Relaxed surfaces of WV2 (Fd-3m)

Miller indices refer to the conventional cell with roughly a = 7.0 Å. A slab's termination, or an adsorbate's site, needn't be the most stable one. Unless it was free, the lattice is the bulk crystal's, which may come from another functional.

A (100) slab (20 V and 10 W atoms), relaxed in r2SCAN:
30
Lattice="4.9223 0 0 0 4.9223 0 0 0 32.1428" pbc="T T F"
V 3.692 2.379 7.681
W 1.231 2.378 8.476
V 2.532 4.839 8.928
V 4.852 4.839 8.928
W 3.692 2.378 10.115
V 1.231 1.129 10.846
V 1.231 3.627 10.846
W 3.692 4.84 11.699
V 0.011 2.378 12.615
V 2.45 2.378 12.615
W 1.231 4.84 13.445
V 3.692 1.144 14.33
V 3.692 3.614 14.33
W 1.231 2.379 15.204
V 0 4.84 16.071
V 2.461 4.84 16.071
W 3.692 2.379 16.939
V 1.231 1.144 17.813
V 1.231 3.614 17.813
W 3.692 4.84 18.698
V 2.472 2.378 19.528
V 4.911 2.378 19.528
W 1.231 4.84 20.443
V 3.692 1.129 21.297
V 3.692 3.627 21.297
W 1.231 2.378 22.028
V 0.071 4.839 23.215
V 2.391 4.839 23.215
W 3.692 2.378 23.667
V 1.231 2.379 24.462

A (100) slab (20 V and 10 W atoms), relaxed in r2SCAN with the first 15 atoms held:
30
Lattice="4.9223 0 0 0 4.9223 0 0 0 31.2727" pbc="T T F"
V 1.231 1.231 11.721
V 1.231 3.692 11.721
W 3.692 0 12.591
V 0 2.461 13.461
V 2.461 2.461 13.461
W 1.231 0 14.331
V 3.692 1.231 15.201
V 3.692 3.692 15.201
W 1.231 2.461 16.071
V 0 0 16.942
V 2.461 0 16.942
W 3.692 2.461 17.812
V 1.231 1.231 18.682
V 1.231 3.692 18.682
W 3.692 0 19.552
W 1.231 0 7.779
V 3.692 1.265 8.183
V 3.692 3.658 8.183
W 1.231 2.461 9.126
V 2.478 0 10.008
V 4.906 0 10.008
W 3.692 2.461 10.821
V 2.472 2.461 20.418
V 4.912 2.461 20.418
W 1.231 0 21.226
V 3.692 1.234 22.249
V 3.692 3.689 22.249
W 1.231 2.461 22.853
V 0.304 0 23.905
V 2.157 0 23.905

A (311) slab (40 V and 20 W atoms), relaxed in r2SCAN:
60
Lattice="8.5256 0 0 2.8419 9.4254 0 0 0 25.2343" pbc="T T F"
V 5.126 4.882 7.51
V 7.037 4.29 8.306
W 7.819 1.46 8.431
V 2.199 1.671 8.354
V 2.897 4.285 8.368
W 9.149 6.269 8.431
V 3.598 6.621 8.381
V 8.214 9.087 8.375
V 4.487 9.152 8.362
W 5.057 2.468 8.884
W 6.398 6.936 8.89
V 9.247 3.633 9.327
V 10.638 8.375 9.324
W 3.588 0.198 10.299
W 4.949 4.933 10.322
V 6.376 0.626 10.525
V 2.826 2.99 10.462
V 4.247 7.728 10.467
V 8.521 7.729 10.544
V 7.115 3.028 10.561
V 7.801 5.329 10.566
W 0.695 1.073 10.782
W 2.148 5.785 10.758
V 4.97 2.361 11.623
V 6.383 7.065 11.628
W 9.248 3.641 12.32
W 10.66 8.355 12.316
V 2.845 1.709 12.606
V 7.096 1.704 12.612
V 3.552 4.07 12.617
V 4.26 6.431 12.629
V 8.535 6.436 12.622
V 4.973 8.783 12.617
W 6.383 4.499 12.915
W 7.812 9.211 12.918
V 0.722 1.075 13.607
V 2.134 5.779 13.611
W 4.957 2.356 14.476
W 6.41 7.067 14.453
V 7.109 0.412 14.69
V 7.829 2.811 14.668
V 8.516 5.112 14.673
V 9.254 7.515 14.71
V 2.857 0.412 14.768
V 4.278 5.15 14.773
W 2.155 3.207 14.912
W 3.517 7.942 14.936
V 6.384 4.507 15.907
V 7.834 9.19 15.91
W 0.707 1.204 16.344
W 2.048 5.672 16.35
W 6.481 1.871 16.803
W 7.811 6.681 16.803
V 3.507 1.519 16.853
V 8.593 3.85 16.929
V 4.208 3.855 16.867
V 4.906 6.469 16.88
V 5.46 8.413 16.873
V 10.258 8.479 16.859
V 1.979 3.258 17.724

A (110) slab (20 V and 10 W atoms), relaxed in r2SCAN with the first 12 atoms held:
30
Lattice="4.9223 0 0 0 6.9611 0 0 0 25.8151" pbc="T T F"
V 3.692 1.74 11.062
V 1.231 5.221 11.062
W 1.231 0.87 12.292
V 0 3.481 12.292
V 2.461 3.481 12.292
W 3.692 6.091 12.292
V 3.692 1.74 13.523
V 1.231 5.221 13.523
V 0 0 14.753
V 2.461 0 14.753
W 1.231 2.61 14.753
W 3.692 4.351 14.753
V 0 3.481 7.352
V 2.461 3.481 7.352
W 1.231 0.819 7.61
W 3.692 6.142 7.61
V 3.692 1.759 8.497
V 1.231 5.202 8.497
W 1.231 2.633 9.811
W 3.692 4.328 9.811
V 0 0 9.882
V 2.461 0 9.882
V 3.692 1.785 16.024
V 1.231 5.176 16.024
W 1.231 0.883 17.09
W 3.692 6.078 17.09
V 0 3.481 17.336
V 2.461 3.481 17.336
V 3.692 1.267 18.351
V 1.231 5.694 18.351

A (111) slab (16 V and 8 W atoms), relaxed in r2SCAN with the first 8 atoms held:
24
Lattice="4.9223 0 0 -2.4611 4.2628 0 0 0 29.3089" pbc="T T F"
V 3.692 0.71 11.891
W 1.231 2.131 12.394
V 0 0 13.901
V 2.461 0 13.901
V -1.231 2.131 13.901
W 1.231 2.131 15.408
V -1.231 3.552 15.91
W 3.692 0.71 16.413
W 3.692 0.71 7.666
V 1.231 2.131 7.714
W -1.231 3.552 8.433
V 0.011 1.427 9.892
V 2.45 1.427 9.892
V 1.231 3.54 9.892
W -1.231 3.552 11.378
V 1.231 0.71 17.924
V 0 2.842 17.924
V 2.461 2.842 17.924
W 3.692 0.71 19.428
V 1.231 2.131 19.933
W -1.231 3.552 20.447
V -0.024 1.407 21.873
V 2.485 1.407 21.873
V 1.231 3.58 21.873

A (331) slab (56 V and 28 W atoms), relaxed in r2SCAN:
84
Lattice="4.9223 0 0 0 21.4556 0 0 0 25.919" pbc="T T F"
V 3.692 2.143 7.636
W 3.692 6.854 7.97
W 1.231 17.465 7.973
V 2.478 4.502 8.143
V 4.905 4.502 8.143
V 3.692 10.199 8.148
V 2.629 14.967 8.092
V 4.754 14.967 8.092
V 1.231 21.133 8.18
V 3.692 17.173 8.704
V 1.231 6.384 8.94
W 1.231 2.091 8.976
W 3.692 12.612 9.008
W 1.231 11.066 9.318
W 3.692 0.38 9.365
V 0.01 19.248 9.605
V 2.451 19.248 9.605
V 0.009 8.519 9.658
V 2.452 8.519 9.658
V 1.231 13.799 9.683
V 3.692 3.157 9.831
W 1.231 16.575 10.307
W 3.692 5.944 10.416
V 3.692 10.419 10.594
V 1.231 21.201 10.556
W 3.692 14.956 10.733
W 1.231 4.276 10.803
V 3.692 17.783 11.227
V 1.231 7.095 11.339
V 0.003 12.436 11.424
V 2.458 12.436 11.424
V 0.001 1.743 11.482
V 2.461 1.743 11.482
W 1.231 9.878 11.943
W 3.692 20.589 11.898
V 3.692 3.708 12.249
V 1.231 14.394 12.171
W 1.231 18.881 12.243
W 3.692 8.167 12.32
V 0.001 16.366 12.901
V 2.46 16.366 12.901
V 1.231 0.282 12.959
V 0.001 5.654 13.018
V 2.46 5.654 13.018
V 3.692 11.01 12.959
W 3.692 13.853 13.599
W 1.231 3.14 13.676
V 1.231 7.626 13.748
V 3.692 18.312 13.67
W 3.692 1.431 14.021
W 1.231 12.143 13.976
V 0.001 20.277 14.437
V 2.461 20.277 14.437
V 0.003 9.584 14.495
V 2.458 9.584 14.495
V 1.231 14.925 14.58
V 3.692 4.237 14.692
W 1.231 17.744 15.116
W 3.692 7.064 15.186
V 3.692 11.601 15.325
V 1.231 0.819 15.363
W 3.692 16.076 15.503
W 1.231 5.445 15.612
V 3.692 18.863 16.088
V 1.231 8.221 16.236
V 0.01 2.772 16.314
V 2.451 2.772 16.314
V 0.009 13.502 16.261
V 2.452 13.502 16.261
W 3.692 0.184 16.554
W 1.231 10.954 16.601
W 3.692 9.408 16.911
W 1.231 19.93 16.943
V 1.231 15.636 16.979
V 3.692 4.847 17.215
V 1.231 0.887 17.739
V 2.629 7.053 17.826
V 4.754 7.053 17.826
V 3.692 11.821 17.771
V 2.478 17.519 17.776
V 4.905 17.519 17.776
W 1.231 4.555 17.946
W 3.692 15.166 17.949
V 3.692 19.878 18.283

A (210) slab (56 V and 28 W atoms), relaxed in r2SCAN:
84
Lattice="8.5256 0 0 -2.8419 12.7092 0 0 0 25.6359" pbc="T T F"
V 1.864 11.95 7.509
V -2.092 12.132 7.493
V -1.365 10.398 8.009
V 7.094 0.699 8.136
W 4.165 10.59 8.059
W 1.131 4.065 8.169
V 4.183 4.414 8.245
V 1.623 7.016 8.208
V 4.938 1.618 8.796
W 7.05 3.565 8.784
V 3.542 7.744 8.787
V -0.767 7.928 8.791
W 1.49 9.789 8.783
V 0.663 1.523 8.872
W 0.023 12.333 9.37
W 5.698 6 9.539
V 2.826 2.514 9.612
V 0.03 5.813 9.637
V 5.648 8.88 9.569
V 2.841 12.136 9.716
W 5.655 11.796 10.133
W 2.821 5.387 10.184
V 4.934 3.474 10.423
V -0.741 9.828 10.424
V 3.564 9.826 10.538
V 0.708 3.491 10.553
W 7.107 1.609 10.875
W 1.407 7.956 10.876
V 1.42 1.254 11.242
V 4.244 7.619 11.241
V 7.107 4.462 11.321
V 1.431 10.806 11.32
W 4.265 0.956 11.622
W -1.413 7.326 11.611
V -0.71 11.732 12.035
V 0.699 5.432 12.061
V 4.965 5.382 12.085
V 3.551 11.773 12.056
W 2.841 3.483 12.421
W 5.685 9.846 12.41
V 5.684 3.177 12.818
V 2.835 6.362 12.828
V 0 9.532 12.818
V -2.835 12.702 12.807
W 0.001 2.872 13.215
W 2.841 9.217 13.225
V 2.143 0.923 13.575
V 6.402 0.972 13.551
V 0.71 7.331 13.601
V 4.975 7.291 13.58
W 7.103 5.399 14.014
W 1.413 11.737 14.025
V 4.26 1.893 14.315
V -1.431 8.258 14.316
V 1.422 5.1 14.394
V 4.282 11.444 14.395
W 4.26 4.745 14.761
W -1.407 11.108 14.759
V 2.134 2.864 15.083
V 4.961 9.237 15.098
V 6.433 2.881 15.213
V 0.741 9.236 15.212
W 0.021 0.967 15.452
W 2.87 7.268 15.503
V 5.685 6.928 15.92
V 2.812 0.542 15.998
V 0.016 3.841 16.024
W 5.67 0.355 16.097
V 2.877 10.184 16.067
W -0.023 6.731 16.266
V 6.429 4.737 16.84
V 2.179 4.832 16.764
V 0.767 11.136 16.845
V 4.984 11.32 16.849
W 4.317 2.789 16.852
W -1.49 9.275 16.853
V 7.185 1.941 17.391
V -1.623 12.048 17.428
W 1.71 2.289 17.467
V 4.274 5.655 17.5
W 4.361 8.474 17.577
V 1.365 8.666 17.627
V 2.092 6.932 18.143
V 6.662 7.113 18.127

A (211) slab (32 V and 16 W atoms), relaxed in r2SCAN:
48
Lattice="4.9223 0 0 0 12.057 0 0 0 26.1075" pbc="T T F"
V 4.205 2.169 7.734
V 3.737 5.882 8.018
V 1.394 0.073 8.156
W 1.262 7.299 8.325
W 1.247 4.549 8.433
V 0.089 10.018 8.697
V 2.389 10.007 8.714
V 1.289 1.966 9.229
V 3.714 8.016 9.399
W 3.742 0.475 9.514
W 3.717 3.586 9.608
V 2.499 6.049 10.316
V 4.919 6.055 10.332
V 3.715 10.03 10.85
W 1.248 8.554 10.946
W 1.245 11.516 10.878
V 1.25 3.987 10.983
V 0.048 1.98 11.607
V 2.479 1.967 11.593
V 3.713 12.033 12.301
W 3.714 4.536 12.37
V 1.253 6.058 12.403
W 3.71 7.581 12.36
V 0.023 10.048 13.054
V 2.485 10.048 13.054
W 1.249 0.457 13.747
V 3.715 1.98 13.705
W 1.253 3.503 13.738
V 1.252 8.062 13.806
V 0.018 6.071 14.514
V 2.509 6.058 14.501
V 3.711 4.051 15.124
W 3.707 8.579 15.229
W 3.709 11.541 15.162
V 1.254 10.065 15.258
V 0.038 1.989 15.792
V 2.458 1.983 15.775
W 1.256 4.452 16.5
W 1.281 7.563 16.594
V 1.253 0.022 16.709
V 3.75 6.072 16.878
V 2.55 10.077 17.411
V 4.85 10.088 17.393
W 3.708 3.489 17.675
W 3.723 0.739 17.783
V 3.855 7.965 17.951
V 1.276 2.156 18.09
V 1.744 5.869 18.373
